Relaxed structures from a DFT study of interstitial O in amorphous Ga-Zn oxide (Ga:Zn = 5:1)

They can include metastable forms and reference structures, such as a clean host or a free molecule. Learned potentials proposed many of the starting structures, and made any amorphous part.

A periodic cell (Ga60O103Zn12), relaxed in r2SCAN:
175
Lattice="12.8936 0 0 0 12.8936 0 0 0 12.8936" pbc="T T T"
O 11.955 2.662 0.114
O 2.128 2.903 0.101
O 3.759 11.668 0.147
Ga 7.508 1.189 0.233
O 9.377 1.153 0.171
Zn 7.289 7.637 0.305
O 0.718 5.188 0.401
O 12.828 7.627 0.373
O 1.086 12.874 0.412
O 3.387 8.708 0.54
Ga 5.431 5.074 0.613
O 3.672 5.619 0.581
Ga 12.161 9.416 0.614
Zn 10.111 12.351 0.85
Ga 2.34 4.488 0.986
O 11.541 11.124 1.038
O 7.824 9.412 1.134
Zn 2.29 1.309 1.301
O 8.552 4.052 1.31
O 10.551 8.419 1.295
O 11.107 5.858 1.353
O 6.156 6.621 1.378
Ga 4.871 12.415 1.376
O 0.807 10.053 1.598
O 5.575 3.732 1.754
Ga 0.22 11.881 1.783
Ga 12.139 2.234 1.892
Ga 0.009 6.428 1.904
Ga 2.317 9.08 1.951
O 7.283 1.436 2.07
O 11.598 0.471 2.232
Ga 9.989 4.702 2.235
O 8.782 11.928 2.234
O 3.851 0.759 2.314
Ga 7.212 3.288 2.327
O 1.689 7.375 2.481
O 0.968 2.118 2.566
Ga 8.407 10.181 2.723
O 11.07 3.359 2.889
O 1.976 4.606 2.876
O 5.589 11.773 2.928
Ga 10.377 7.582 2.997
O 0.524 4.879 3.065
Ga 5.896 6.86 3.111
Ga 7.96 0.242 3.345
O 3.245 9.783 3.362
O 9.47 5.997 3.482
O 1.049 12.322 3.525
Ga 2.588 6.251 3.573
O 12.132 7.319 3.566
O 6.204 8.56 3.732
O 9.5 9.028 3.713
O 4.345 6.025 3.764
Zn 5.068 10.12 3.822
Ga 4.743 0.359 3.963
Ga 11.067 0.396 3.992
O 7.576 3.483 4.107
O 9.392 1.136 4.244
Ga 1.018 1.178 4.154
Zn 12.092 3.638 4.514
O 8.012 10.864 4.461
Zn 2.244 10.969 4.489
O 6.683 6.153 4.631
O 6.677 0.45 4.703
O 4.699 2.125 4.706
Ga 0.419 7.948 4.833
O 0.614 9.787 4.796
O 12.219 1.593 4.865
Zn 8.403 5.202 4.949
O 11.056 11.878 5.126
Ga 6.454 2.479 5.208
O 1.78 6.69 5.156
O 3.728 12.273 5.204
Ga 4.978 5.476 5.472
Ga 6.55 8.033 5.509
Ga 9.168 9.578 5.505
O 1.918 1.892 5.645
Ga 9.436 2.277 5.717
O 10.277 3.905 5.706
Ga 12.133 10.538 5.712
O 5.917 10.102 5.894
Ga 7.158 11.637 5.934
O 3.193 4.574 6
Ga 3.627 2.766 6.099
O 12.836 4.527 6.069
O 8.22 8.089 6.22
O 10.921 9.185 6.15
O 5.631 3.951 6.331
O 5.115 7.121 6.388
O 7.766 2.515 6.497
Ga 1.557 5.338 6.456
O 3.06 9.686 6.506
O 0.388 7.942 6.787
O 8.062 5.39 6.925
O 8.696 10.847 6.863
Ga 11.257 4.804 7.017
Ga 3.747 12.75 6.996
Zn 11.162 12.81 7.014
O 9.77 1.163 7.189
O 10.674 6.558 7.163
Ga 1.195 1.474 7.323
Ga 4.692 9.949 7.271
O 6.867 12.871 7.319
O 12.36 11.292 7.392
O 4.043 1.609 7.497
Ga 11.595 8.128 7.546
Ga 1.966 8.652 7.49
O 1.965 12.663 7.558
Ga 6.866 4.272 7.739
Ga 8.874 6.839 7.73
O 12.413 1.161 8.005
Ga 8.085 1.32 7.982
O 4.659 11.593 8.101
Ga 4.816 7.069 8.215
O 1.197 5.376 8.274
O 2.969 7.28 8.272
O 1.81 2.725 8.523
O 5.445 8.761 8.529
Ga 8.649 10.142 8.527
Ga 0.902 11.501 8.503
O 11.522 4.298 8.797
O 5.738 5.554 8.787
O 8.983 8.381 8.809
O 7.29 2.886 8.907
O 1.497 9.805 8.887
Ga 6.3 12.212 8.978
Ga 0.461 3.85 9.22
O 11.941 8.555 9.245
O 7.121 10.622 9.411
Zn 3.415 1.877 9.5
O 8.997 5.895 9.473
O 8.096 0.358 9.603
Ga 2.123 6.237 9.622
O 10.045 10.922 9.576
Ga 12.349 0.934 9.838
O 5.532 0.615 10.042
O 0.496 12.331 10.144
Ga 10.454 5.045 10.181
O 4.742 3.122 10.252
Ga 5.861 9.397 10.299
Ga 6.377 2.233 10.383
Ga 5.068 4.894 10.427
Ga 10.947 9.502 10.41
O 0.022 2.502 10.548
Ga 9.393 12.398 10.541
O 3.554 5.836 10.649
Zn 8.572 7.415 10.611
Ga 0.944 9.271 10.601
O 10.747 0.787 10.729
O 0.863 4.842 10.798
O 1.366 7.477 10.821
O 3.043 0.51 10.978
O 5.023 10.922 10.952
O 4.453 8.466 11.11
O 9.79 3.75 11.305
O 11.324 6.252 11.36
O 7.226 8.721 11.44
O 2.088 10.463 11.445
Ga 4.686 12.643 11.505
O 9.832 8.728 11.649
O 12.353 9.781 11.583
Ga 1.726 12.272 11.675
O 6.215 5.194 11.838
O 7.239 2.563 11.944
Ga 0.225 6.38 11.859
Ga 10.427 2.194 11.984
Ga 0.564 3.401 12.104
Ga 3.767 9.962 12.098
O 8.917 11.591 12.12
Zn 3.611 7.146 12.219
Zn 8.138 4.454 12.254
Ga 8.475 9.863 12.348
O 8.692 6.448 12.484
O 5.978 0.151 12.882
Ga 10.422 7.043 12.877

A periodic cell (Ga60O103Zn12), relaxed in HSE06:
175
Lattice="12.8936 0 0 0 12.8936 0 0 0 12.8936" pbc="T T T"
O 9.373 1.152 0.147
O 11.959 2.656 0.114
O 2.121 2.917 0.103
O 3.781 11.676 0.142
Ga 7.511 1.207 0.217
Zn 7.297 7.65 0.326
O 0.712 5.19 0.387
O 12.83 7.629 0.371
O 1.107 12.87 0.411
O 3.375 8.724 0.541
Ga 5.433 5.086 0.616
O 3.674 5.615 0.571
Ga 12.159 9.421 0.612
Zn 10.103 12.354 0.852
Ga 2.333 4.502 0.976
O 11.55 11.137 1.017
O 7.851 9.425 1.145
Zn 2.292 1.322 1.305
O 8.558 4.067 1.317
O 10.566 8.423 1.293
O 11.105 5.879 1.366
O 6.147 6.632 1.386
Ga 4.878 12.437 1.368
O 0.795 10.054 1.599
O 5.59 3.749 1.753
Ga 0.222 11.886 1.767
Ga 12.139 2.237 1.893
Ga 0.013 6.441 1.902
Ga 2.301 9.077 1.945
O 7.301 1.455 2.051
O 11.597 0.478 2.231
Ga 9.996 4.711 2.238
O 3.865 0.772 2.312
Ga 7.219 3.302 2.326
O 8.804 11.941 2.273
O 1.696 7.369 2.471
O 0.965 2.121 2.569
Ga 8.433 10.19 2.733
O 11.077 3.37 2.879
O 1.956 4.625 2.856
O 5.574 11.77 2.914
O 0.536 4.891 3.041
Ga 10.393 7.581 2.993
Ga 5.874 6.855 3.119
Ga 7.966 0.28 3.337
O 3.219 9.781 3.356
O 9.482 6.002 3.487
O 1.041 12.333 3.507
Ga 2.576 6.25 3.578
O 12.145 7.334 3.565
O 6.162 8.548 3.744
O 9.521 9.027 3.709
O 4.328 6.025 3.775
Zn 5.049 10.109 3.765
Ga 4.748 0.353 3.961
Ga 11.064 0.397 3.985
Ga 1.01 1.18 4.149
O 7.57 3.483 4.105
O 9.397 1.148 4.245
Zn 12.068 3.626 4.53
O 7.998 10.813 4.471
Zn 2.223 10.982 4.463
O 6.662 6.152 4.63
O 6.674 0.452 4.677
O 4.698 2.116 4.711
Ga 0.417 7.956 4.845
O 0.604 9.793 4.818
O 12.216 1.591 4.853
Zn 8.382 5.223 4.944
O 11.073 11.894 5.129
Ga 6.449 2.478 5.2
O 1.764 6.685 5.155
O 3.725 12.272 5.196
Ga 4.976 5.476 5.475
Ga 6.523 8.057 5.522
Ga 9.162 9.536 5.506
O 1.907 1.879 5.647
Ga 9.427 2.281 5.72
O 10.285 3.893 5.719
Ga 12.119 10.538 5.728
O 5.926 10.066 5.928
Ga 7.17 11.592 5.943
O 3.186 4.562 5.995
Ga 3.617 2.757 6.085
O 12.831 4.537 6.069
O 8.209 8.058 6.2
O 10.921 9.175 6.15
O 5.627 3.95 6.326
O 5.114 7.11 6.402
O 7.755 2.497 6.486
Ga 1.555 5.329 6.453
O 3.063 9.676 6.546
O 0.389 7.942 6.793
O 8.059 5.375 6.932
O 8.699 10.806 6.864
Ga 11.257 4.803 7.021
Ga 3.738 12.739 6.986
Zn 11.177 12.833 6.999
O 9.773 1.176 7.185
O 10.664 6.55 7.164
Ga 1.212 1.463 7.335
Ga 4.694 9.941 7.296
O 6.89 12.846 7.302
O 12.353 11.296 7.399
O 4.015 1.599 7.484
Ga 11.592 8.112 7.537
Ga 1.96 8.649 7.514
O 1.964 12.649 7.561
Ga 6.853 4.267 7.735
Ga 8.866 6.822 7.737
O 12.428 1.155 8.011
Ga 8.09 1.31 7.971
O 4.671 11.601 8.085
Ga 4.808 7.064 8.224
O 1.218 5.361 8.273
O 2.964 7.28 8.29
O 1.801 2.712 8.54
Ga 8.642 10.127 8.534
Ga 0.891 11.502 8.51
O 5.429 8.752 8.554
O 11.531 4.308 8.798
O 5.732 5.548 8.789
O 8.921 8.361 8.807
O 7.287 2.875 8.889
O 1.46 9.801 8.899
Ga 6.309 12.213 8.964
Ga 0.463 3.853 9.223
O 11.898 8.527 9.236
O 7.113 10.621 9.399
Zn 3.419 1.886 9.502
O 9.008 5.89 9.48
O 8.11 0.345 9.586
Ga 2.121 6.229 9.631
O 10.032 10.902 9.586
Ga 12.356 0.942 9.841
O 5.555 0.611 10.039
O 0.512 12.348 10.147
O 4.753 3.126 10.243
Ga 10.459 5.041 10.183
Ga 5.87 9.402 10.311
Ga 6.382 2.236 10.368
Ga 5.069 4.896 10.432
Ga 10.955 9.495 10.41
Ga 9.398 12.393 10.538
O 0.009 2.514 10.553
O 3.562 5.846 10.645
Zn 8.575 7.416 10.617
Ga 0.966 9.275 10.625
O 10.753 0.781 10.724
O 0.868 4.846 10.794
O 1.359 7.476 10.819
O 5.026 10.926 10.949
O 3.063 0.513 10.98
O 4.475 8.479 11.142
O 9.803 3.747 11.306
O 11.322 6.244 11.37
O 2.103 10.475 11.446
O 7.234 8.736 11.455
Ga 4.703 12.643 11.498
O 12.361 9.772 11.576
O 9.84 8.73 11.65
Ga 1.746 12.282 11.671
O 6.211 5.189 11.843
O 7.242 2.568 11.925
Ga 0.219 6.384 11.857
Ga 10.438 2.189 11.976
Ga 0.56 3.409 12.105
Ga 3.779 9.973 12.106
O 8.927 11.586 12.115
Zn 3.617 7.155 12.226
Zn 8.148 4.457 12.255
Ga 8.488 9.862 12.352
O 8.694 6.462 12.492
O 5.986 0.165 12.878
Ga 10.425 7.048 12.878

A periodic cell (Ga60O103Zn12, charge -1, net moment 1 μB), relaxed in r2SCAN:
175
Lattice="12.8936 0 0 0 12.8936 0 0 0 12.8936" pbc="T T T"
O 5.97 0.178 0.01
O 2.148 2.823 0.032
O 3.667 5.475 0.049
O 11.947 2.622 0.112
O 9.374 1.128 0.168
Ga 7.511 1.198 0.236
O 3.744 11.716 0.187
O 0.022 7.58 0.445
Zn 7.267 7.614 0.352
O 1.08 12.881 0.432
O 0.743 5.105 0.453
Ga 5.423 5.123 0.511
O 3.348 8.717 0.624
Ga 12.194 9.378 0.632
Ga 2.445 4.416 0.91
Zn 10.104 12.315 0.858
O 11.557 11.103 1.004
O 7.824 9.393 1.131
Zn 2.278 1.331 1.344
O 8.537 4.046 1.29
O 11.105 5.819 1.315
O 10.574 8.399 1.267
O 5.972 6.698 1.363
Ga 4.871 12.447 1.409
O 0.811 10.044 1.622
O 5.558 3.796 1.669
Ga 0.222 11.869 1.792
Ga 12.103 2.207 1.893
Ga 12.865 6.371 1.972
O 7.262 1.468 2.065
Ga 2.307 9.064 2.065
O 11.573 0.441 2.23
Ga 9.976 4.695 2.218
O 8.733 11.935 2.223
O 3.849 0.782 2.345
Ga 7.168 3.324 2.297
O 0.927 2.143 2.572
O 2.637 4.358 2.693
O 1.63 7.437 2.735
Ga 8.343 10.195 2.728
O 11.056 3.358 2.874
O 5.602 11.791 2.946
Ga 10.336 7.606 2.988
Ga 5.721 6.89 3.13
Ga 7.94 0.268 3.342
O 0.523 5.065 3.291
O 9.422 6.014 3.426
O 3.257 9.896 3.375
O 1.053 12.356 3.524
Ga 2.375 5.93 3.603
O 12.063 7.334 3.571
O 9.461 9.05 3.694
O 6.17 8.566 3.765
O 4.194 6.191 3.899
Zn 5.07 10.146 3.888
Ga 4.745 0.381 3.99
Ga 11.069 0.395 4
O 7.547 3.515 4.069
O 9.388 1.136 4.229
Ga 0.999 1.208 4.163
Zn 12.176 3.752 4.435
O 7.97 10.869 4.47
Zn 2.241 11.021 4.538
O 6.603 6.158 4.614
O 6.67 0.48 4.705
O 4.693 2.145 4.714
Ga 0.548 7.951 4.653
O 0.603 9.814 4.702
O 12.201 1.614 4.861
Zn 8.351 5.243 4.896
O 11.068 11.867 5.119
Ga 6.448 2.523 5.199
O 1.782 6.654 5.224
O 3.741 12.308 5.241
Ga 4.891 5.515 5.522
Ga 6.506 7.969 5.538
Ga 9.118 9.575 5.502
O 1.917 1.888 5.661
Ga 9.469 2.29 5.693
O 10.311 3.904 5.662
Ga 12.131 10.492 5.692
O 5.88 10.104 5.94
Ga 7.119 11.629 5.952
Ga 3.629 2.763 6.113
O 12.859 4.455 6.126
O 3.172 4.559 6.072
O 8.198 8.067 6.202
O 10.853 9.223 6.166
O 5.635 3.967 6.317
O 7.788 2.523 6.467
Ga 1.534 5.356 6.508
O 5.128 7.09 6.527
O 3.011 9.815 6.522
O 0.345 8.07 6.671
O 8.147 5.348 6.87
O 8.648 10.837 6.875
Ga 11.256 4.775 7.005
Ga 3.758 12.745 7.041
Zn 11.191 12.809 6.981
O 10.677 6.535 7.136
O 9.781 1.153 7.159
Ga 1.201 1.493 7.341
Ga 4.656 9.92 7.323
O 6.837 12.885 7.313
Ga 1.893 8.725 7.425
O 12.395 11.292 7.359
O 4.043 1.616 7.524
Ga 11.59 8.109 7.479
O 1.978 12.69 7.617
Ga 6.924 4.257 7.692
Ga 8.877 6.813 7.715
O 12.418 1.157 8.013
Ga 8.097 1.302 7.951
O 2.839 7.332 8.135
O 4.664 11.583 8.147
O 1.122 5.41 8.305
Ga 4.712 6.988 8.388
Ga 8.635 10.111 8.53
Ga 0.895 11.515 8.523
O 1.805 2.738 8.558
O 5.324 8.732 8.618
O 11.522 4.288 8.802
O 5.969 5.537 8.755
O 8.923 8.344 8.805
O 7.313 2.844 8.88
O 1.466 9.812 8.916
Ga 6.323 12.206 8.986
Ga 0.466 3.876 9.249
O 11.922 8.459 9.203
O 7.103 10.593 9.412
Zn 3.419 1.901 9.513
O 9.026 5.879 9.477
O 8.126 0.294 9.56
Ga 2.107 6.305 9.568
O 10.057 10.858 9.576
Ga 12.345 0.956 9.843
O 5.559 0.613 10.056
O 3.857 6.09 10.056
Ga 10.483 5.043 10.185
O 0.489 12.352 10.169
O 4.759 3.146 10.275
Ga 5.201 4.901 10.347
Ga 5.832 9.403 10.332
Ga 6.393 2.235 10.364
Ga 10.969 9.416 10.384
Ga 9.413 12.35 10.529
O 12.866 2.545 10.56
Zn 8.523 7.38 10.604
Ga 1.014 9.265 10.646
O 10.74 0.77 10.722
O 0.994 4.851 10.822
O 1.481 7.465 10.914
O 3.056 0.512 10.969
O 5.059 10.933 11.042
O 4.416 8.528 11.204
O 9.812 3.747 11.311
O 11.385 6.228 11.378
O 7.206 8.69 11.45
O 2.103 10.493 11.486
Ga 4.696 12.662 11.52
O 9.827 8.68 11.624
O 12.37 9.672 11.58
Ga 1.729 12.304 11.694
O 6.301 5.232 11.784
O 7.262 2.556 11.923
Ga 0.286 6.34 11.927
Ga 10.422 2.175 11.981
Ga 0.572 3.377 12.133
O 8.928 11.55 12.111
Zn 8.162 4.445 12.238
Zn 3.56 7.224 12.228
Ga 3.767 10.007 12.205
Ga 8.481 9.82 12.336
O 8.681 6.448 12.513
Ga 10.422 7.018 12.862

A periodic cell (Ga60O103Zn12, charge -1, net moment 1 μB), relaxed in HSE06:
175
Lattice="12.8936 0 0 0 12.8936 0 0 0 12.8936" pbc="T T T"
O 2.145 2.852 0.033
O 9.385 1.127 0.13
O 11.962 2.616 0.114
O 3.679 5.485 0.064
Ga 7.529 1.231 0.185
O 3.766 11.765 0.15
O 0.737 5.119 0.41
Zn 7.308 7.621 0.396
O 12.813 7.585 0.367
O 1.104 12.863 0.443
Ga 5.437 5.132 0.512
Ga 12.159 9.396 0.628
O 3.405 8.811 0.668
Ga 2.437 4.443 0.918
Zn 10.091 12.332 0.883
O 11.556 11.126 1.006
O 7.846 9.417 1.168
Zn 2.275 1.357 1.341
O 8.561 4.09 1.29
O 10.565 8.42 1.281
O 11.121 5.853 1.355
O 5.975 6.709 1.377
Ga 4.89 12.518 1.363
O 0.769 10.011 1.638
O 5.585 3.8 1.65
Ga 0.225 11.864 1.793
Ga 12.099 2.204 1.895
Ga 0.023 6.375 1.923
O 7.312 1.509 1.999
Ga 2.245 9.002 2.042
O 11.561 0.447 2.242
Ga 9.995 4.713 2.236
O 3.869 0.816 2.323
Ga 7.195 3.351 2.277
O 8.755 11.951 2.297
O 1.727 7.249 2.411
O 0.914 2.112 2.575
O 2.577 4.338 2.696
Ga 8.378 10.207 2.769
O 11.053 3.355 2.865
O 5.568 11.774 2.879
Ga 10.389 7.608 2.984
Ga 5.7 6.888 3.146
Ga 7.934 0.344 3.319
O 0.498 5.052 3.275
O 3.154 9.778 3.411
O 9.467 6.032 3.453
O 12.14 7.4 3.547
O 1.045 12.333 3.527
Ga 2.366 5.935 3.565
Zn 4.998 10.083 3.551
O 9.506 9.049 3.705
O 6.111 8.573 3.773
O 4.177 6.181 3.903
Ga 4.737 0.409 3.973
Ga 11.047 0.41 4.003
O 7.535 3.558 4.051
Ga 0.987 1.187 4.163
O 9.378 1.164 4.229
Zn 12.161 3.727 4.451
O 7.942 10.79 4.519
O 6.6 0.618 4.56
O 6.576 6.195 4.628
Zn 2.238 10.996 4.56
O 4.625 2.182 4.701
Ga 0.419 7.963 4.84
O 0.593 9.81 4.839
O 12.197 1.607 4.854
Zn 8.314 5.302 4.887
Ga 6.405 2.543 5.134
O 11.062 11.9 5.142
O 1.744 6.698 5.158
O 3.745 12.302 5.214
Ga 4.876 5.532 5.527
Ga 9.15 9.469 5.517
Ga 6.457 8.041 5.581
O 1.888 1.884 5.663
Ga 9.425 2.322 5.686
O 10.332 3.888 5.671
Ga 12.097 10.536 5.748
Ga 3.591 2.782 6.097
O 12.851 4.522 6.106
O 3.147 4.584 6.071
O 5.961 9.938 6.119
Ga 7.168 11.411 6.061
O 8.197 7.994 6.181
O 10.904 9.166 6.159
O 5.614 3.977 6.296
O 7.733 2.494 6.426
Ga 1.528 5.407 6.491
O 5.115 7.082 6.554
O 3.012 9.815 6.581
O 0.344 7.978 6.775
O 8.156 5.303 6.872
O 8.734 10.733 6.905
Ga 11.256 4.775 7.005
Ga 3.748 12.734 7.012
Zn 11.192 12.869 6.983
O 9.769 1.194 7.147
O 10.659 6.524 7.166
O 6.876 12.798 7.246
Ga 1.218 1.482 7.35
Ga 4.642 9.886 7.4
O 12.347 11.313 7.413
O 4.003 1.61 7.497
Ga 11.564 8.085 7.539
Ga 1.891 8.729 7.473
O 1.966 12.666 7.591
Ga 6.903 4.229 7.662
Ga 8.853 6.768 7.733
Ga 8.081 1.277 7.903
O 12.432 1.167 8.023
O 2.835 7.332 8.148
O 4.675 11.593 8.121
O 1.155 5.399 8.297
Ga 4.709 6.959 8.406
Ga 0.877 11.532 8.537
O 1.795 2.722 8.574
Ga 8.647 10.068 8.579
O 5.289 8.699 8.692
O 7.302 2.807 8.833
O 11.536 4.292 8.794
O 5.983 5.508 8.75
O 8.892 8.3 8.817
O 1.423 9.825 8.931
Ga 6.335 12.19 8.959
Ga 0.476 3.886 9.24
O 11.889 8.462 9.243
O 7.089 10.568 9.386
O 8.13 0.256 9.509
Zn 3.426 1.918 9.501
O 9.019 5.856 9.493
Ga 2.12 6.296 9.579
O 10.041 10.849 9.61
Ga 12.356 0.976 9.85
O 5.583 0.606 10.021
O 3.875 6.075 10.03
Ga 10.484 5.025 10.173
O 0.513 12.387 10.177
Ga 6.4 2.233 10.33
O 4.777 3.147 10.266
Ga 5.22 4.9 10.348
Ga 5.85 9.387 10.368
Ga 10.985 9.451 10.423
Ga 9.406 12.359 10.533
O 12.849 2.572 10.566
Zn 8.556 7.375 10.633
O 10.741 0.772 10.703
Ga 1.024 9.277 10.668
O 1.013 4.862 10.8
O 1.463 7.476 10.891
O 3.074 0.521 10.952
O 5.068 10.936 11.023
O 9.828 3.738 11.308
O 4.448 8.528 11.27
O 11.376 6.2 11.366
O 7.234 8.707 11.48
O 2.124 10.504 11.483
Ga 4.712 12.671 11.484
O 12.39 9.736 11.586
O 9.852 8.7 11.651
Ga 1.759 12.317 11.698
O 6.309 5.237 11.788
O 7.285 2.571 11.87
Ga 0.276 6.345 11.88
Ga 10.45 2.174 11.969
Ga 0.575 3.396 12.133
O 8.925 11.557 12.116
Zn 8.188 4.464 12.231
Ga 3.787 10.043 12.201
Zn 3.631 7.271 12.371
Ga 8.5 9.827 12.367
O 8.716 6.472 12.53
O 5.989 0.213 12.859
Ga 10.472 7.029 12.873

A periodic cell (Ga60O103Zn12, charge -1, net moment 1 μB), relaxed in HSE06:
175
Lattice="12.8936 0 0 0 12.8936 0 0 0 12.8936" pbc="T T T"
O 5.981 0.183 0.086
O 9.325 1.057 0.06
O 11.934 2.523 0.109
O 2.09 2.918 0.125
O 0.486 4.98 0.202
O 3.764 11.714 0.237
O 1.055 0.022 0.325
Ga 7.498 1.22 0.251
O 3.549 5.55 0.295
Zn 7.225 7.562 0.357
O 0.185 7.519 0.453
Ga 5.335 5.086 0.568
Ga 12.226 9.321 0.582
O 3.404 8.749 0.714
O 11.496 11.054 0.845
Zn 10.027 12.271 0.817
Ga 2.172 4.559 0.934
O 10.671 8.325 1.246
O 7.894 9.334 1.165
Zn 2.254 1.326 1.281
O 11.066 5.779 1.275
O 8.567 4.023 1.368
O 5.972 6.639 1.402
O 0.806 10.107 1.499
Ga 4.864 12.486 1.473
Ga 0.083 11.896 1.566
O 5.553 3.752 1.701
Ga 12.803 6.282 1.837
Ga 12.143 2.204 1.899
O 11.451 0.502 2.101
O 7.362 1.478 2.08
Ga 2.369 9.32 2.065
O 3.788 0.841 2.298
Ga 7.163 3.316 2.342
Ga 9.996 4.682 2.279
O 8.836 11.9 2.338
O 1.445 5.277 2.483
O 0.975 2.164 2.621
Ga 8.378 10.167 2.764
O 11.309 3.523 2.872
Ga 10.403 7.582 3
O 5.518 11.908 3.06
Ga 5.665 6.824 3.151
O 1.849 7.931 3.154
Ga 8.173 0.381 3.344
O 3.193 10.393 3.296
O 0.481 12.363 3.358
O 9.464 6.005 3.474
O 12.173 7.156 3.461
Ga 2.489 6.286 3.607
O 9.562 9.042 3.714
O 4.197 5.815 3.755
Ga 11.272 0.242 3.93
O 5.752 8.478 3.872
Ga 4.422 0.267 4.045
O 9.656 1.241 4.147
O 7.546 3.449 4.114
Zn 4.964 10.244 4.091
Ga 1.138 1.2 4.197
Zn 1.721 11.085 4.233
O 7.709 10.581 4.453
O 6.534 6.094 4.606
Ga 0.548 7.977 4.62
O 0.339 9.823 4.646
O 2.522 12.861 4.602
Zn 11.953 3.38 4.675
O 7.12 0.469 4.818
O 4.749 1.972 4.772
O 12.325 1.444 4.928
Zn 8.282 5.239 4.9
Ga 6.527 2.312 5.2
O 1.626 6.498 5.193
O 10.955 11.848 5.155
Ga 4.923 5.389 5.524
Ga 8.959 9.496 5.519
Ga 6.346 8.01 5.62
O 4.823 12.153 5.625
Ga 9.434 2.162 5.735
O 1.971 2.069 5.761
O 10.295 3.772 5.754
Ga 11.954 10.453 5.767
Ga 6.895 11.691 5.876
O 12.813 4.373 6.078
O 3.233 4.511 6.1
O 8.119 7.925 6.134
O 5.878 9.832 6.115
Ga 3.783 2.736 6.2
O 5.626 3.819 6.32
O 10.716 9.194 6.278
Ga 1.54 5.171 6.439
O 7.794 2.483 6.54
O 5.052 6.947 6.543
O 0.323 8.119 6.613
O 3.032 9.742 6.615
O 8.49 10.79 6.831
Zn 11.309 0.006 6.923
O 8.117 5.269 6.87
Ga 11.248 4.734 7.021
O 10.646 6.473 7.087
O 9.793 1.092 7.211
Ga 4.029 12.683 7.206
O 12.463 11.332 7.319
Ga 1.381 1.453 7.398
O 6.807 12.848 7.427
Ga 11.572 8.028 7.452
Ga 1.876 8.666 7.456
Ga 4.643 9.836 7.465
O 4.091 1.585 7.632
O 2.15 12.638 7.584
Ga 6.934 4.138 7.692
Ga 8.834 6.761 7.667
Ga 8.104 1.215 8
O 12.55 1.157 8.006
O 1.125 5.338 8.209
O 2.809 7.288 8.188
Ga 4.679 6.883 8.407
O 4.705 11.448 8.39
Ga 8.621 10.062 8.478
Ga 0.988 11.502 8.454
O 1.857 2.696 8.665
O 5.332 8.596 8.706
O 11.524 4.264 8.807
O 5.952 5.42 8.751
O 8.874 8.284 8.756
O 7.338 2.772 8.929
O 1.417 9.781 8.919
Ga 6.415 12.122 9.095
Ga 0.477 3.849 9.211
O 11.898 8.315 9.178
O 9.012 5.832 9.456
O 7.154 10.493 9.494
O 8.193 0.208 9.603
Zn 3.446 1.893 9.598
Ga 2.088 6.198 9.556
O 10.076 10.756 9.552
Ga 12.398 0.926 9.823
O 3.845 6.013 10.068
O 0.589 12.351 10.111
O 5.655 0.542 10.16
Ga 10.45 4.991 10.172
Ga 10.983 9.311 10.345
Ga 6.41 2.199 10.405
O 4.784 3.099 10.35
Ga 5.21 4.854 10.363
Ga 5.837 9.327 10.383
O 12.841 2.548 10.547
Ga 9.482 12.25 10.53
Zn 8.502 7.342 10.56
O 10.806 0.689 10.709
O 1.043 4.896 10.69
Ga 1.086 9.249 10.655
O 1.517 7.445 10.907
O 3.131 0.493 11.021
O 5.182 10.867 11.204
O 9.825 3.702 11.327
O 11.339 6.228 11.343
O 4.396 8.497 11.264
O 7.206 8.605 11.494
O 12.396 9.553 11.543
O 2.162 10.475 11.496
O 9.829 8.609 11.609
Ga 1.783 12.284 11.644
Ga 4.755 12.612 11.588
Ga 0.238 6.348 11.804
Ga 10.429 2.104 11.947
O 6.209 5.216 11.853
O 7.239 2.59 11.97
Ga 0.508 3.325 12.113
O 8.946 11.456 12.095
Zn 8.156 4.411 12.296
Zn 3.473 7.234 12.267
Ga 8.489 9.744 12.341
Ga 3.823 9.999 12.268
O 8.646 6.391 12.51
Ga 10.363 6.98 12.826
